Relaxed structures from a DFT study of an O vacancy in amorphous In-Zn oxide (In:Zn = 1:1)

They can include metastable forms and reference structures, such as a clean host or a free molecule. Learned potentials proposed many of the starting structures, and made any amorphous part.

A periodic cell (In36O89Zn36, charge +2), relaxed in HSE06:
161
Lattice="12.7562 0 0 0 12.7562 0 0 0 12.7562" pbc="T T T"
In 8.163 6 0.068
O 0.397 6.886 0.158
In 4.687 7.734 0.237
In 8.963 0.834 0.342
O 10.897 12.336 0.33
O 6.833 1.617 0.61
O 2.151 3.781 0.659
O 10.142 5.856 0.686
O 6.849 7.471 0.765
O 3.867 11.166 0.755
O 3.489 1.082 0.914
Zn 4.121 4.378 0.967
In 5.456 12.738 0.951
In 2.041 12.296 1.144
In 10.981 4.078 1.198
O 3.7 6.179 1.235
In 11.057 10.371 1.177
O 10.339 2.129 1.269
O 9.085 9.645 1.299
O 6.557 10.948 1.342
O 0.501 10.568 1.373
Zn 11.774 0.765 1.581
O 7.643 4.684 1.606
O 0.825 1.271 1.945
Zn 6.744 3.046 1.925
O 11.416 8.224 2.001
O 8.646 0.246 2.272
In 0.174 6.835 2.274
O 4.861 8.363 2.276
Zn 4.961 10.259 2.32
O 12.666 4.689 2.424
O 4.867 3.399 2.507
In 1.56 3.415 2.571
Zn 3.935 1.729 2.73
In 8.236 11.051 2.682
In 6.72 7.446 2.889
O 1.769 7.993 2.871
O 5.112 0.251 3.139
In 3.539 6.965 3.159
In 1.152 9.889 3.199
O 10.26 3.793 3.317
Zn 8.601 4.861 3.29
In 9.775 8.566 3.286
O 10.388 10.6 3.262
O 2.095 11.777 3.32
In 9.697 1.684 3.41
O 8.667 6.808 3.381
O 11.46 0.44 3.595
O 7.603 2.415 3.637
O 7.603 9.246 3.594
O 2.482 2.076 4.005
O 2.565 4.873 4.027
O 5.38 6.129 3.994
Zn 6.751 0.657 4.068
In 0.751 0.753 4.07
Zn 4.592 4.347 4.15
O 4.742 10.257 4.325
Zn 3.828 11.962 4.332
In 11.779 4.546 4.482
O 12.694 6.438 4.517
Zn 11.299 11.46 4.718
O 7.674 11.814 4.657
O 12.719 9.666 4.848
O 0.134 2.782 5.006
O 8.442 4.887 5.335
O 3.332 7.554 5.311
Zn 1.764 6.383 5.439
Zn 8.673 6.836 5.439
In 6.715 9.957 5.359
O 10.055 8.277 5.478
O 9.532 1.604 5.591
Zn 11.972 7.938 5.626
In 7.84 2.957 5.654
In 2.186 3.351 5.773
Zn 5.143 6.914 5.818
O 6.915 7.797 5.806
O 0.47 12.38 5.814
O 4.479 3.433 5.947
Zn 3.797 9.362 5.914
O 6.731 1.211 6.109
O 3.665 12.731 6.088
Zn 4.802 1.485 6.312
Zn 11.317 2.242 6.274
Zn 0.928 10.446 6.301
O 11.075 4.25 6.472
O 10.515 11.427 6.509
In 8.62 12.489 6.475
O 1.675 5.067 6.866
Zn 1.93 0.283 6.954
Zn 9.805 9.548 7.023
O 5.358 9.956 7.016
O 8.08 10.443 6.973
O 2.669 10.4 7.087
O 12.482 7.137 7.325
Zn 12.464 5.239 7.411
O 2.047 2.192 7.526
Zn 9.403 4.595 7.46
O 7.313 3.589 7.613
Zn 7.222 7.007 7.564
In 5.365 4.284 7.716
O 5.403 6.312 7.702
O 11.466 1.288 7.905
O 8.984 6.387 7.879
O 0.042 10.003 7.993
In 4.401 11.589 7.989
In 11.907 11.911 8.043
O 4.863 0.951 8.276
Zn 6.766 1.643 8.345
Zn 6.937 9.909 8.379
O 8.316 0.435 8.491
O 1.019 12.698 8.686
Zn 2.002 4.764 8.811
Zn 2.079 9.684 8.851
Zn 3.516 2.06 9.05
O 3.829 4.008 9.023
O 0.106 4.087 8.989
In 12.057 8.226 8.993
O 10.114 9.006 8.983
In 0.444 1.985 9.094
O 3.356 8.176 9.143
O 7.169 8.156 9.17
O 9.758 3.524 9.272
O 5.954 11.15 9.42
In 10.039 1.306 9.541
In 5.252 7.798 9.696
In 9.073 7.186 9.833
O 3.224 11.145 9.809
Zn 7.921 3.855 9.949
O 10.925 11.954 9.899
O 6.444 2.708 9.952
O 11.168 6.575 10.3
O 0.88 8.719 10.263
In 11.321 4.404 10.376
In 7.362 12.301 10.402
Zn 2.003 12.529 10.36
O 2.268 1.731 10.501
O 11.805 1.738 10.65
Zn 10.139 10.289 10.577
O 2.067 5.373 10.704
Zn 4.075 4.726 10.841
O 8.101 5.501 10.82
In 2.414 7.378 10.838
O 8.644 1.06 11.128
O 4.58 6.548 11.186
O 8.409 10.77 11.28
In 4.501 10.803 11.419
Zn 11.966 12.696 11.454
O 5.662 9.104 11.61
O 5.588 12.692 11.59
Zn 5.965 2.095 11.669
O 9.07 7.88 11.808
O 1.061 11.91 11.937
O 11.529 9.502 12.007
O 4.548 3.389 12.098
O 12.087 4.143 12.207
O 2.862 8.874 12.215
In 0.915 9.728 12.166
Zn 2.842 2.311 12.267
Zn 1.025 5.053 12.393
In 11.123 7.401 12.415
In 7.638 9.335 12.579

A periodic cell (In36O89Zn36, charge +2), relaxed in r2SCAN:
161
Lattice="12.7562 0 0 0 12.7562 0 0 0 12.7562" pbc="T T T"
In 8.432 6.044 0.146
In 8.972 0.849 0.32
In 4.888 7.494 0.272
O 10.895 12.367 0.28
O 6.844 1.576 0.584
O 2.1 3.679 0.609
O 3.874 11.13 0.834
O 3.503 1.06 0.916
Zn 4.061 4.29 0.924
O 6.979 7.345 0.88
O 10.414 6.204 0.96
In 5.472 12.682 0.959
In 11.052 10.402 1.135
O 3.637 6.098 1.177
In 2.049 12.295 1.194
O 10.361 2.129 1.278
In 10.819 4.155 1.251
O 9.142 9.521 1.292
O 0.493 10.698 1.271
O 6.565 10.841 1.318
O 8.203 4.425 1.478
Zn 11.793 0.776 1.558
Zn 6.87 3.059 1.845
O 0.833 1.267 1.956
In 0.183 6.796 2.155
O 11.736 8.491 2.24
O 8.616 0.24 2.263
O 4.875 8.235 2.296
Zn 4.913 10.143 2.297
O 4.996 3.381 2.416
O 12.674 4.696 2.358
In 1.533 3.335 2.556
Zn 3.984 1.744 2.714
O 1.81 7.964 2.693
In 8.24 11.017 2.664
In 6.728 7.43 3.038
O 5.1 0.213 3.13
In 0.957 9.775 3.063
In 3.454 6.826 3.178
O 10.342 10.636 3.22
In 9.842 8.536 3.252
O 2.043 11.7 3.345
In 9.719 1.668 3.411
O 10.329 3.773 3.391
Zn 8.672 4.819 3.376
O 8.715 6.759 3.415
O 11.485 0.425 3.578
O 7.609 2.437 3.601
O 7.663 9.219 3.611
O 2.637 4.736 3.894
Zn 6.761 0.646 3.995
O 2.544 1.974 4.021
O 5.347 6.056 4.024
In 0.781 0.691 4.093
Zn 4.635 4.244 4.101
O 4.748 10.21 4.309
Zn 3.794 11.91 4.293
In 11.883 4.607 4.47
O 0.01 6.498 4.495
O 7.631 11.781 4.618
Zn 11.27 11.46 4.672
O 12.675 9.732 4.817
O 0.18 2.791 4.962
O 3.261 7.533 5.334
O 8.446 4.88 5.391
In 6.724 9.93 5.364
Zn 8.739 6.836 5.481
Zn 11.971 8.002 5.549
O 10.064 8.296 5.484
O 9.517 1.643 5.584
In 7.779 2.932 5.636
In 2.216 3.379 5.725
O 6.878 7.737 5.731
Zn 5.073 6.885 5.822
O 4.494 3.364 5.908
Zn 1.604 6.671 5.857
Zn 3.786 9.358 5.866
O 0.474 12.364 5.878
O 6.709 1.141 6.036
O 3.689 12.603 6.129
Zn 11.309 2.289 6.215
Zn 4.797 1.413 6.291
Zn 0.927 10.404 6.294
O 10.422 11.574 6.406
In 8.52 12.502 6.443
O 11.127 4.299 6.452
O 1.735 5.048 6.921
Zn 1.959 0.273 6.964
Zn 9.941 9.662 7.01
O 5.339 9.879 7.025
O 8.097 10.39 6.977
O 12.729 7.138 7.203
O 2.6 10.212 7.156
Zn 9.382 4.537 7.376
O 2.058 2.179 7.494
Zn 12.492 5.213 7.459
Zn 7.208 6.983 7.507
O 7.235 3.527 7.577
O 12.29 9.945 7.61
In 5.317 4.269 7.686
O 5.38 6.311 7.701
O 8.976 6.343 7.832
O 11.491 1.348 7.853
In 11.89 11.984 7.906
In 4.463 11.561 8.008
O 4.894 0.953 8.288
Zn 6.761 1.693 8.411
Zn 6.974 9.811 8.381
O 8.248 0.416 8.482
O 1.004 12.666 8.664
Zn 2.011 4.819 8.883
In 12.074 8.262 8.851
Zn 2.359 9.482 8.921
Zn 3.502 2.056 9.005
O 3.813 3.992 9.031
O 10.078 8.995 8.99
In 0.44 2.018 9.069
O 9.7 3.431 9.077
O 0.089 4.139 9.069
O 7.176 8.05 9.178
O 3.311 7.861 9.374
O 5.991 11.045 9.426
In 10.01 1.275 9.464
In 9.132 7.171 9.761
In 5.266 7.612 9.76
O 3.268 11.088 9.801
O 10.946 11.985 9.839
O 6.442 2.803 10.002
Zn 8.004 3.779 10.091
O 11.277 6.622 10.14
O 0.879 8.841 10.125
Zn 2.056 12.515 10.278
O 2.245 1.725 10.448
In 11.12 4.367 10.35
In 7.344 12.257 10.41
Zn 10.146 10.324 10.509
O 11.743 1.825 10.62
Zn 4.145 4.669 10.847
O 2.161 5.335 10.792
O 8.86 5.207 10.978
O 8.618 1.078 11.089
In 2.156 7.362 11.119
O 5.082 6.262 11.291
O 8.453 10.771 11.327
Zn 11.96 0.035 11.407
In 4.431 10.658 11.513
O 5.549 12.621 11.588
Zn 5.944 2.027 11.661
O 9.078 7.825 11.749
O 5.68 8.987 11.672
O 1.063 12.06 11.873
O 11.529 9.512 11.952
In 0.884 9.937 12.023
O 4.514 3.275 12.091
O 2.825 9.052 12.137
Zn 2.822 2.215 12.229
O 11.893 4.301 12.214
In 11.246 7.385 12.186
Zn 0.958 4.873 12.329
In 7.655 9.301 12.594
O 0.532 6.904 12.71

A periodic cell (In36O89Zn36, charge +2), relaxed in HSE06:
161
Lattice="12.7562 0 0 0 12.7562 0 0 0 12.7562" pbc="T T T"
In 8.432 6.024 0.136
In 8.976 0.851 0.338
In 4.961 7.436 0.282
O 10.894 12.357 0.297
O 6.841 1.556 0.601
O 2.09 3.673 0.623
O 3.492 1.037 0.904
Zn 4.043 4.273 0.929
O 10.407 6.158 0.917
O 7.017 7.352 0.886
O 3.868 11.124 0.862
In 5.469 12.664 0.966
In 10.865 4.145 1.232
O 3.666 6.1 1.173
In 11.051 10.394 1.151
In 2.042 12.286 1.198
O 10.354 2.142 1.275
O 9.139 9.543 1.304
O 0.484 10.692 1.283
O 6.577 10.849 1.337
O 8.137 4.453 1.489
Zn 11.779 0.774 1.574
Zn 6.855 3.052 1.859
O 0.829 1.261 1.956
In 0.184 6.805 2.16
O 11.704 8.459 2.233
O 8.639 0.242 2.274
O 12.684 4.708 2.348
O 4.902 8.223 2.281
Zn 4.934 10.133 2.306
O 4.974 3.368 2.418
In 1.524 3.34 2.564
Zn 3.972 1.726 2.699
O 1.807 7.961 2.696
In 8.248 11.024 2.678
In 6.744 7.434 3.039
O 5.105 0.215 3.127
In 0.981 9.781 3.061
In 3.471 6.848 3.158
O 10.35 10.632 3.226
In 9.838 8.546 3.268
O 2.046 11.7 3.338
In 9.715 1.689 3.412
O 10.345 3.787 3.367
Zn 8.683 4.824 3.367
O 8.715 6.766 3.422
O 11.482 0.453 3.587
O 7.62 2.449 3.613
O 7.664 9.222 3.617
O 2.621 4.745 3.889
Zn 6.769 0.649 3.994
O 2.529 1.983 4.005
O 5.352 6.061 4.004
In 0.784 0.69 4.078
Zn 4.605 4.258 4.084
O 4.752 10.207 4.31
Zn 3.804 11.909 4.298
In 11.885 4.602 4.461
O 0.013 6.478 4.494
O 7.635 11.779 4.621
Zn 11.265 11.485 4.672
O 12.705 9.714 4.801
O 0.186 2.803 4.944
O 3.272 7.541 5.308
O 8.475 4.865 5.408
In 6.728 9.934 5.364
Zn 8.727 6.844 5.481
Zn 11.985 7.992 5.542
O 10.079 8.288 5.474
O 9.514 1.659 5.576
In 7.782 2.93 5.649
In 2.202 3.37 5.722
O 6.886 7.742 5.743
Zn 1.628 6.64 5.817
Zn 5.081 6.891 5.801
O 4.46 3.358 5.892
Zn 3.784 9.369 5.877
O 0.476 12.37 5.854
O 6.71 1.142 6.016
O 3.688 12.594 6.141
Zn 11.306 2.287 6.216
Zn 4.802 1.407 6.294
Zn 0.898 10.408 6.309
O 11.159 4.303 6.443
O 10.418 11.612 6.403
In 8.513 12.505 6.447
O 1.752 5.042 6.916
Zn 1.949 0.27 6.959
Zn 9.965 9.675 6.994
O 5.342 9.906 7.013
O 8.114 10.39 6.955
O 12.733 7.141 7.208
O 2.577 10.193 7.159
Zn 9.421 4.569 7.356
O 2.039 2.177 7.488
Zn 12.523 5.213 7.452
Zn 7.179 6.97 7.526
O 7.168 3.515 7.566
In 5.273 4.277 7.64
O 12.223 9.949 7.586
O 5.358 6.3 7.671
O 11.492 1.35 7.857
O 8.949 6.342 7.857
In 11.871 11.992 7.913
In 4.487 11.575 8.017
O 4.883 0.966 8.284
Zn 6.753 1.694 8.43
Zn 6.992 9.818 8.363
O 8.263 0.439 8.473
O 0.988 12.657 8.657
In 12.068 8.261 8.838
Zn 2.02 4.813 8.896
Zn 2.389 9.486 8.937
Zn 3.485 2.063 8.999
O 3.823 3.994 9.033
O 10.083 8.976 9
In 0.429 2.01 9.07
O 9.716 3.446 9.075
O 0.104 4.135 9.073
O 7.163 8.059 9.18
O 3.346 7.884 9.441
O 6.037 11.091 9.373
In 10.002 1.278 9.464
In 9.127 7.177 9.77
In 5.287 7.64 9.822
O 3.299 11.101 9.808
O 10.937 11.976 9.833
O 6.491 2.766 10.044
Zn 8.012 3.8 10.066
O 11.273 6.621 10.148
O 0.862 8.845 10.105
In 11.129 4.387 10.337
Zn 2.042 12.502 10.269
O 2.232 1.715 10.44
In 7.339 12.247 10.439
Zn 10.131 10.317 10.501
O 11.735 1.808 10.602
Zn 4.168 4.687 10.843
O 2.184 5.379 10.801
O 8.847 5.227 10.97
O 8.645 1.014 11.109
In 2.124 7.395 11.131
O 5.179 6.235 11.296
O 8.429 10.73 11.306
Zn 11.933 0.029 11.408
In 4.382 10.641 11.564
O 5.547 12.564 11.613
Zn 5.943 2.037 11.693
O 5.656 8.987 11.705
O 9.077 7.82 11.756
O 1.053 12.057 11.875
O 11.522 9.502 11.973
In 0.842 9.957 12.013
O 4.494 3.274 12.081
O 2.755 9.101 12.124
Zn 2.811 2.211 12.228
O 11.91 4.27 12.187
In 11.234 7.382 12.187
Zn 0.967 4.878 12.322
In 7.667 9.3 12.607
O 0.515 6.9 12.716

A periodic cell (In36O89Zn36, charge +2), relaxed in r2SCAN:
161
Lattice="12.7562 0 0 0 12.7562 0 0 0 12.7562" pbc="T T T"
O 0.448 7.003 0.122
In 8.975 0.766 0.275
In 4.72 7.669 0.293
O 10.952 12.386 0.269
O 6.866 1.558 0.569
O 2.234 3.828 0.601
O 3.871 11.121 0.695
O 6.9 7.517 0.846
O 3.443 1.063 0.906
In 5.39 12.747 0.888
Zn 4.189 4.377 0.954
In 11.022 4.055 1.127
In 11.222 10.454 1.059
In 2.014 12.218 1.108
O 10.325 2.121 1.2
O 0.645 10.379 1.241
O 6.535 10.876 1.164
O 3.691 6.147 1.29
O 9.255 9.84 1.438
Zn 11.816 0.845 1.508
O 7.573 4.668 1.482
O 11.242 7.846 1.812
Zn 6.742 2.991 1.858
O 0.82 1.358 1.97
O 8.814 0.133 2.213
Zn 4.855 10.225 2.205
In 0.193 6.78 2.338
O 4.837 8.319 2.34
O 12.66 4.673 2.403
O 4.898 3.343 2.48
In 1.598 3.413 2.502
In 7.984 11.105 2.637
Zn 3.892 1.71 2.732
O 1.768 8.033 2.714
In 6.706 7.475 2.991
O 5.085 0.244 3.073
O 10.208 3.835 3.222
Zn 8.518 4.884 3.151
In 9.845 8.628 3.209
In 9.67 1.698 3.342
O 8.724 6.835 3.262
In 3.448 6.931 3.268
In 0.897 9.858 3.3
O 11.422 10.254 3.308
O 1.981 11.746 3.313
O 11.442 0.466 3.553
O 7.591 2.354 3.57
O 7.729 9.285 3.601
O 2.609 4.807 3.913
O 2.489 2.055 4.047
O 5.327 6.112 4.013
Zn 6.627 0.688 4.103
In 0.765 0.761 4.067
Zn 4.624 4.302 4.114
O 4.938 10.391 4.112
Zn 3.765 11.833 4.333
In 11.734 4.534 4.448
O 12.597 6.425 4.53
O 7.658 11.877 4.611
Zn 11.274 11.629 4.691
O 0.087 2.776 5.013
O 8.228 4.944 5.113
O 0.653 9.005 5.182
Zn 8.723 6.808 5.304
In 6.614 9.974 5.313
O 10.01 8.342 5.439
O 9.525 1.616 5.545
In 7.851 2.999 5.585
O 3.34 7.502 5.611
In 2.179 3.482 5.706
O 6.907 7.795 5.664
Zn 11.845 7.913 5.65
Zn 5.173 6.826 5.844
O 0.421 12.257 5.809
O 4.512 3.433 5.941
Zn 1.513 6.869 5.853
O 6.694 1.262 6.105
O 3.587 12.698 6.061
Zn 11.291 2.263 6.229
Zn 4.723 1.472 6.253
Zn 1.034 10.384 6.385
O 10.478 11.444 6.433
In 8.569 12.522 6.437
O 10.968 4.258 6.461
Zn 1.873 0.324 6.935
O 1.601 5.135 6.853
O 8.03 10.477 6.927
Zn 9.75 9.589 7.031
O 5.319 9.985 6.998
Zn 3.756 8.764 7.093
O 12.594 7.136 7.313
Zn 12.377 5.212 7.411
Zn 7.398 7.057 7.401
O 2.658 10.368 7.397
O 1.998 2.232 7.458
O 7.492 3.593 7.598
Zn 9.401 4.541 7.617
In 5.465 4.214 7.733
O 5.659 6.233 7.709
O 9.142 6.408 7.801
O 11.424 1.355 7.89
In 4.341 11.612 8.004
In 11.86 11.991 7.989
O 12.732 10.086 8.075
O 4.841 0.968 8.237
Zn 6.756 1.638 8.319
Zn 6.832 9.927 8.312
O 8.293 0.437 8.472
O 1.019 12.719 8.714
Zn 1.967 4.781 8.76
O 3.814 4.049 8.946
Zn 3.486 2.107 8.954
O 0.053 4.142 9.008
O 3.993 8.18 8.98
O 7.391 8.246 8.994
In 12.12 8.216 9.017
O 10.185 9.071 8.962
In 0.425 2.049 9.074
Zn 1.718 10.216 9.117
O 5.91 11.125 9.446
In 9.979 1.386 9.539
O 9.681 3.643 9.453
In 9.152 7.27 9.764
O 6.364 2.818 9.851
Zn 7.808 4.035 9.908
In 5.775 7.411 9.877
O 3.188 11.269 9.926
O 10.921 12.061 9.891
O 1.056 8.672 10.202
O 11.192 6.611 10.273
O 2.256 1.906 10.441
In 7.371 12.254 10.385
In 11.356 4.38 10.55
In 2.778 7.443 10.453
Zn 2.051 12.711 10.477
O 11.731 1.902 10.636
O 2.135 5.482 10.597
O 7.585 5.825 10.58
Zn 10.234 10.353 10.572
Zn 4.063 4.615 10.809
O 8.552 1.12 11.082
O 4.648 6.413 11.252
Zn 12.023 0.076 11.409
In 4.557 10.663 11.37
O 8.525 10.839 11.37
O 5.58 12.702 11.536
Zn 6.009 2.047 11.585
O 5.809 8.99 11.589
O 9.032 7.874 11.818
O 11.577 9.419 11.946
O 1.025 12.265 12.005
O 4.607 3.334 12.096
O 3.065 8.784 12.077
Zn 2.841 2.307 12.263
O 12.364 4.159 12.284
Zn 1.223 5.202 12.346
In 11.041 7.329 12.427
In 0.993 9.057 12.382
In 7.703 9.375 12.643
O 10.033 5.447 12.72
In 8.015 5.997 12.687

A periodic cell (In36O89Zn36, charge +2), relaxed in HSE06:
161
Lattice="12.7562 0 0 0 12.7562 0 0 0 12.7562" pbc="T T T"
O 0.421 6.979 0.14
O 10.024 5.57 0.232
In 8.987 0.782 0.302
In 4.703 7.676 0.268
O 10.957 12.378 0.296
O 6.874 1.563 0.588
O 2.2 3.817 0.604
O 3.887 11.126 0.684
O 6.884 7.539 0.811
O 3.45 1.05 0.898
In 5.405 12.752 0.906
Zn 4.163 4.365 0.95
In 11.025 4.053 1.139
In 11.222 10.444 1.072
In 2.029 12.207 1.101
O 10.328 2.131 1.214
O 0.649 10.37 1.229
O 6.556 10.892 1.175
O 3.713 6.149 1.269
O 9.253 9.841 1.445
Zn 11.808 0.839 1.541
O 7.527 4.703 1.524
O 11.279 7.912 1.849
Zn 6.738 3.006 1.878
O 0.818 1.367 1.98
O 8.816 0.141 2.226
Zn 4.885 10.232 2.206
In 0.174 6.773 2.349
O 4.835 8.327 2.304
O 12.656 4.671 2.399
O 4.88 3.34 2.475
In 1.586 3.415 2.507
In 8.003 11.105 2.641
Zn 3.891 1.699 2.726
O 1.746 8.015 2.728
In 6.704 7.49 2.942
O 5.1 0.246 3.07
O 10.217 3.826 3.242
Zn 8.542 4.899 3.163
In 3.452 6.95 3.22
In 9.844 8.633 3.217
O 8.7 6.855 3.267
In 0.878 9.858 3.28
O 11.414 10.291 3.302
O 1.984 11.735 3.287
In 9.669 1.704 3.357
O 11.443 0.498 3.578
O 7.602 2.358 3.578
O 7.72 9.286 3.595
O 2.591 4.815 3.903
O 2.482 2.062 4.033
O 5.322 6.142 3.978
Zn 6.65 0.68 4.1
In 0.775 0.759 4.051
Zn 4.595 4.331 4.086
O 4.956 10.392 4.117
Zn 3.766 11.825 4.332
In 11.739 4.514 4.453
O 12.608 6.393 4.538
O 7.682 11.87 4.615
Zn 11.298 11.644 4.707
O 0.098 2.78 5.016
O 8.262 4.935 5.146
O 0.626 9.038 5.154
Zn 8.688 6.834 5.302
In 6.623 9.976 5.314
O 10.032 8.337 5.426
O 9.516 1.62 5.555
In 7.847 2.995 5.586
O 3.331 7.527 5.577
In 2.175 3.461 5.696
O 6.921 7.816 5.695
Zn 11.87 7.895 5.655
Zn 1.542 6.804 5.795
Zn 5.174 6.875 5.794
O 0.439 12.263 5.774
O 4.495 3.436 5.912
O 6.698 1.264 6.091
O 3.601 12.697 6.053
Zn 11.291 2.254 6.24
Zn 4.733 1.471 6.256
Zn 1.017 10.382 6.386
In 8.585 12.523 6.441
O 10.982 4.253 6.46
O 10.492 11.453 6.452
O 1.63 5.114 6.843
Zn 1.882 0.307 6.924
O 8.044 10.482 6.911
Zn 9.761 9.584 7.018
O 5.326 9.981 7.009
Zn 3.725 8.798 7.051
O 12.588 7.121 7.328
O 2.012 2.221 7.448
Zn 12.409 5.197 7.392
Zn 7.345 7.044 7.444
O 2.655 10.408 7.384
O 7.421 3.6 7.583
Zn 9.39 4.558 7.584
In 5.433 4.27 7.651
O 5.579 6.277 7.667
O 9.09 6.404 7.827
O 11.443 1.323 7.887
In 4.356 11.611 8.003
In 11.867 11.966 8.017
O 12.734 10.066 8.078
O 4.848 0.955 8.229
Zn 6.76 1.649 8.318
Zn 6.869 9.951 8.307
O 8.308 0.44 8.469
O 1.021 12.707 8.703
Zn 2.002 4.743 8.752
O 3.862 4.037 8.936
Zn 3.505 2.101 8.952
O 0.091 4.11 8.981
O 3.858 8.219 8.972
O 7.356 8.242 9.031
In 12.1 8.193 9.019
O 10.178 9.036 8.964
In 0.443 2.018 9.058
Zn 1.751 10.157 9.109
O 9.708 3.603 9.399
O 5.936 11.152 9.435
In 10.001 1.361 9.532
In 9.126 7.235 9.793
O 6.435 2.746 9.905
Zn 7.84 3.988 9.933
In 5.65 7.61 9.854
O 3.201 11.259 9.927
O 10.933 12.035 9.902
O 1.017 8.655 10.214
O 11.167 6.577 10.291
O 2.267 1.888 10.425
In 7.389 12.268 10.394
In 11.377 4.353 10.464
In 2.717 7.419 10.474
Zn 2.039 12.69 10.466
O 11.752 1.887 10.607
O 2.147 5.457 10.596
Zn 10.222 10.325 10.57
O 7.726 5.739 10.656
Zn 4.116 4.642 10.786
O 8.619 1.067 11.102
O 4.671 6.455 11.196
O 8.498 10.804 11.335
Zn 12.015 0.071 11.428
In 4.575 10.738 11.378
Zn 6.003 2.057 11.625
O 5.765 9.043 11.592
O 5.611 12.692 11.561
O 9.033 7.89 11.821
O 11.573 9.404 11.974
O 1.036 12.309 12.023
O 4.585 3.345 12.083
O 3.015 8.724 12.096
O 12.279 4.193 12.244
Zn 2.832 2.303 12.259
Zn 1.182 5.172 12.329
In 0.967 9.016 12.407
In 11.025 7.335 12.455
In 7.705 9.378 12.638
In 8.02 5.999 12.725

A periodic cell (In36O89Zn36, charge +2), relaxed in r2SCAN:
161
Lattice="12.7562 0 0 0 12.7562 0 0 0 12.7562" pbc="T T T"
In 8.14 6.003 0.024
O 0.453 7.01 0.153
In 4.685 7.735 0.213
In 8.965 0.819 0.294
O 10.92 12.349 0.303
O 6.836 1.642 0.555
O 2.184 3.831 0.635
O 10.136 5.796 0.578
O 6.843 7.486 0.729
O 3.881 11.166 0.739
In 5.463 0.003 0.923
O 3.489 1.108 0.897
Zn 4.16 4.405 0.965
In 2.05 12.305 1.135
O 10.351 2.122 1.229
In 11.026 4.067 1.186
O 3.666 6.192 1.217
In 11.084 10.396 1.175
O 6.59 10.94 1.237
O 9.112 9.647 1.281
O 0.542 10.535 1.398
Zn 11.804 0.785 1.545
O 7.576 4.704 1.569
O 0.84 1.308 1.937
Zn 6.731 3.034 1.896
O 11.403 8.197 1.946
O 8.646 0.238 2.228
In 0.202 6.862 2.29
O 4.864 8.357 2.255
Zn 5.007 10.268 2.267
O 12.687 4.715 2.428
O 4.866 3.407 2.507
In 1.595 3.438 2.554
Zn 3.93 1.731 2.731
In 8.224 11.047 2.667
In 6.741 7.442 2.863
O 1.803 7.997 2.945
O 5.116 0.273 3.102
Zn 8.569 4.849 3.221
In 3.566 6.961 3.19
O 10.253 3.796 3.284
O 8.711 6.797 3.308
In 9.781 8.577 3.271
In 1.242 9.92 3.252
O 10.409 10.608 3.253
O 2.12 11.829 3.336
In 9.701 1.67 3.374
O 11.478 0.43 3.565
O 7.599 2.399 3.597
O 7.629 9.236 3.582
Zn 6.736 0.661 4.045
O 2.498 2.086 4.021
O 2.594 4.888 4.025
O 5.39 6.115 3.97
In 0.758 0.768 4.08
Zn 4.631 4.322 4.178
O 4.866 10.316 4.188
Zn 3.873 11.896 4.36
In 11.762 4.555 4.475
O 12.693 6.452 4.522
O 7.653 11.825 4.624
Zn 11.317 11.46 4.705
O 12.717 9.673 4.851
O 0.125 2.784 5.017
O 8.329 4.914 5.205
In 6.608 9.927 5.326
Zn 1.751 6.363 5.436
Zn 8.713 6.802 5.384
O 3.353 7.464 5.498
O 10.06 8.264 5.471
O 9.547 1.6 5.561
In 7.863 2.975 5.617
Zn 11.978 7.951 5.632
In 2.21 3.348 5.781
Zn 5.214 6.849 5.802
O 6.945 7.767 5.764
O 0.46 12.367 5.838
O 4.529 3.447 5.985
O 6.742 1.23 6.119
O 3.672 12.724 6.087
Zn 11.316 2.244 6.249
Zn 4.802 1.491 6.299
Zn 0.97 10.422 6.279
In 8.602 12.483 6.43
O 11.016 4.248 6.468
O 10.495 11.415 6.478
O 1.63 5.044 6.861
Zn 3.66 8.758 6.928
O 8.039 10.434 6.914
Zn 1.938 0.264 6.967
Zn 9.774 9.545 6.995
O 5.321 9.835 7.08
O 2.638 10.405 7.183
O 12.518 7.133 7.313
Zn 12.418 5.233 7.402
O 2.063 2.169 7.533
Zn 7.321 7.007 7.511
O 7.456 3.603 7.614
Zn 9.403 4.533 7.57
O 5.501 6.297 7.742
In 5.463 4.247 7.817
O 9.075 6.373 7.85
O 11.469 1.313 7.893
O 0.009 10.014 7.974
In 4.399 11.577 7.959
In 11.894 11.935 7.992
O 4.883 0.946 8.269
Zn 6.793 1.628 8.303
Zn 6.946 9.917 8.358
O 8.327 0.422 8.472
O 1.027 12.671 8.708
Zn 1.985 4.752 8.784
O 3.484 8.249 8.926
Zn 3.541 2.055 9.043
O 3.809 4.013 9.009
O 0.095 4.087 8.973
In 12.047 8.217 8.981
O 10.111 9.03 8.963
Zn 1.878 9.957 8.951
In 0.455 1.985 9.088
O 7.27 8.174 9.118
O 9.774 3.531 9.354
O 5.948 11.137 9.41
In 10.05 1.31 9.545
In 5.369 7.766 9.669
In 9.105 7.185 9.817
O 3.214 11.193 9.818
O 6.369 2.781 9.855
O 10.935 11.978 9.883
Zn 7.921 3.844 9.971
O 0.914 8.748 10.221
O 11.199 6.587 10.308
In 11.378 4.398 10.434
In 7.357 12.313 10.369
Zn 2.022 12.584 10.41
O 2.28 1.771 10.5
In 2.501 7.432 10.644
Zn 10.159 10.307 10.561
O 11.822 1.753 10.671
O 2.061 5.428 10.651
Zn 4.047 4.722 10.829
O 7.996 5.543 10.757
O 8.591 1.144 11.086
O 4.551 6.562 11.123
O 8.452 10.832 11.293
In 4.504 10.786 11.405
Zn 12.005 12.685 11.434
O 5.697 9.084 11.544
O 5.568 12.734 11.545
Zn 5.958 2.101 11.602
O 9.074 7.891 11.795
O 1.067 11.884 11.942
O 11.545 9.525 11.981
O 4.575 3.414 12.088
O 2.94 8.903 12.095
O 12.219 4.174 12.243
In 0.94 9.637 12.218
Zn 2.846 2.346 12.267
Zn 1.109 5.179 12.407
In 11.115 7.431 12.445
In 7.648 9.366 12.563
